Relaxed structures: KClF

In KClF, every K atom was replaced by Li, Na or Rb. Each began in the structure of KClF, and the atoms and the lattice relaxed within its symmetry.

KClF (I4/mmm), relaxed in HSE06 (VASP):
{"group": "I4/mmm", "cell": {"a": 3.805, "c": 18.96}, "sites": [["Cl", "4e", 0, 0, 0.4469], ["F", "4e", 0, 0, 0.315], ["K", "4e", 0, 0, 0.1755]]}

KClF (I4/mmm), relaxed in PBEsol (Quantum ESPRESSO):
{"group": "I4/mmm", "cell": {"a": 3.757, "c": 18.216}, "sites": [["Cl", "4e", 0, 0, 0.4426], ["F", "4e", 0, 0, 0.3133], ["K", "4e", 0, 0, 0.1704]]}

KClF (I4/mmm), relaxed in BLYP (VASP):
{"group": "I4/mmm", "cell": {"a": 3.891, "c": 19.115}, "sites": [["Cl", "4e", 0, 0, 0.4445], ["F", "4e", 0, 0, 0.3141], ["K", "4e", 0, 0, 0.1738]]}

KClF (I4/mmm), relaxed in PBEsol+D3(BJ) (SIESTA):
{"group": "I4/mmm", "cell": {"a": 3.696, "c": 18.02}, "sites": [["Cl", "4e", 0, 0, 0.4414], ["F", "4e", 0, 0, 0.3122], ["K", "4e", 0, 0, 0.1689]]}

LiClF (I4/mmm), unstable to distortion according to a learned potential, relaxed in HSE06 (VASP):
{"group": "I4/mmm", "cell": {"a": 3.14, "c": 18.687}, "sites": [["Cl", "4e", 0, 0, 0.4473], ["F", "4e", 0, 0, 0.3009], ["Li", "4e", 0, 0, 0.2014]]}

LiClF (I4/mmm), unstable to distortion according to a learned potential, relaxed in PBEsol (Quantum ESPRESSO):
{"group": "I4/mmm", "cell": {"a": 3.13, "c": 17.836}, "sites": [["Cl", "4e", 0, 0, 0.4436], ["F", "4e", 0, 0, 0.3021], ["Li", "4e", 0, 0, 0.1968]]}

LiClF (I4/mmm), unstable to distortion according to a learned potential, relaxed in r2SCAN (VASP):
{"group": "I4/mmm", "cell": {"a": 3.124, "c": 18.102}, "sites": [["Cl", "4e", 0, 0, 0.4449], ["F", "4e", 0, 0, 0.3016], ["Li", "4e", 0, 0, 0.1982]]}

LiClF (I4/mmm), unstable to distortion according to a learned potential, relaxed in BLYP (VASP):
{"group": "I4/mmm", "cell": {"a": 3.216, "c": 18.844}, "sites": [["Cl", "4e", 0, 0, 0.4459], ["F", "4e", 0, 0, 0.3006], ["Li", "4e", 0, 0, 0.2013]]}

LiClF (I4/mmm), unstable to distortion according to a learned potential, relaxed in PBEsol+D3(BJ) (SIESTA):
{"group": "I4/mmm", "cell": {"a": 3.088, "c": 17.556}, "sites": [["Cl", "4e", 0, 0, 0.4419], ["F", "4e", 0, 0, 0.3028], ["Li", "4e", 0, 0, 0.1933]]}

NaClF (I4/mmm), unstable to distortion according to a learned potential, relaxed in BLYP (VASP):
{"group": "I4/mmm", "cell": {"a": 3.441, "c": 18.967}, "sites": [["Cl", "4e", 0, 0, 0.4453], ["F", "4e", 0, 0, 0.3087], ["Na", "4e", 0, 0, 0.1865]]}

NaClF (I4/mmm), unstable to distortion according to a learned potential, relaxed in PBEsol+D3(BJ) (SIESTA):
{"group": "I4/mmm", "cell": {"a": 3.318, "c": 17.774}, "sites": [["Cl", "4e", 0, 0, 0.4416], ["F", "4e", 0, 0, 0.3084], ["Na", "4e", 0, 0, 0.1797]]}

RbClF (I4/mmm), relaxed in HSE06 (VASP) (doubtful: two programs disagree under PBEsol):
{"group": "I4/mmm", "cell": {"a": 4.02, "c": 19.106}, "sites": [["Cl", "4e", 0, 0, 0.447], ["F", "4e", 0, 0, 0.3171], ["Rb", "4e", 0, 0, 0.1714]]}

RbClF (I4/mmm), relaxed in BLYP (VASP):
{"group": "I4/mmm", "cell": {"a": 4.129, "c": 19.299}, "sites": [["Cl", "4e", 0, 0, 0.4445], ["F", "4e", 0, 0, 0.3163], ["Rb", "4e", 0, 0, 0.1695]]}

RbClF (I4/mmm), relaxed in PBEsol+D3(BJ) (SIESTA):
{"group": "I4/mmm", "cell": {"a": 3.899, "c": 18.216}, "sites": [["Cl", "4e", 0, 0, 0.4416], ["F", "4e", 0, 0, 0.3142], ["Rb", "4e", 0, 0, 0.1652]]}

RbClF (I4/mmm), held on the lattice of KClF, relaxed in HSE06 (VASP):
{"group": "I4/mmm", "cell": {"a": 3.805, "c": 18.956}, "sites": [["Cl", "4e", 0, 0, 0.4468], ["F", "4e", 0, 0, 0.3167], ["Rb", "4e", 0, 0, 0.1697]]}

RbClF (I4/mmm), held on the lattice of KClF, relaxed in PBEsol (Quantum ESPRESSO):
{"group": "I4/mmm", "cell": {"a": 3.757, "c": 18.216}, "sites": [["Cl", "4e", 0, 0, 0.4428], ["F", "4e", 0, 0, 0.3143], ["Rb", "4e", 0, 0, 0.1655]]}

RbClF (I4/mmm), held on the lattice of KClF, relaxed in r2SCAN (VASP):
{"group": "I4/mmm", "cell": {"a": 3.759, "c": 18.466}, "sites": [["Cl", "4e", 0, 0, 0.4441], ["F", "4e", 0, 0, 0.3143], ["Rb", "4e", 0, 0, 0.1666]]}

RbClF (I4/mmm), held on the lattice of KClF, relaxed in BLYP (VASP):
{"group": "I4/mmm", "cell": {"a": 3.891, "c": 19.116}, "sites": [["Cl", "4e", 0, 0, 0.4445], ["F", "4e", 0, 0, 0.3158], ["Rb", "4e", 0, 0, 0.1682]]}

RbClF (I4/mmm), held on the lattice of KClF, relaxed in PBEsol+D3(BJ) (SIESTA):
{"group": "I4/mmm", "cell": {"a": 3.697, "c": 18.017}, "sites": [["Cl", "4e", 0, 0, 0.4417], ["F", "4e", 0, 0, 0.3128], ["Rb", "4e", 0, 0, 0.1645]]}
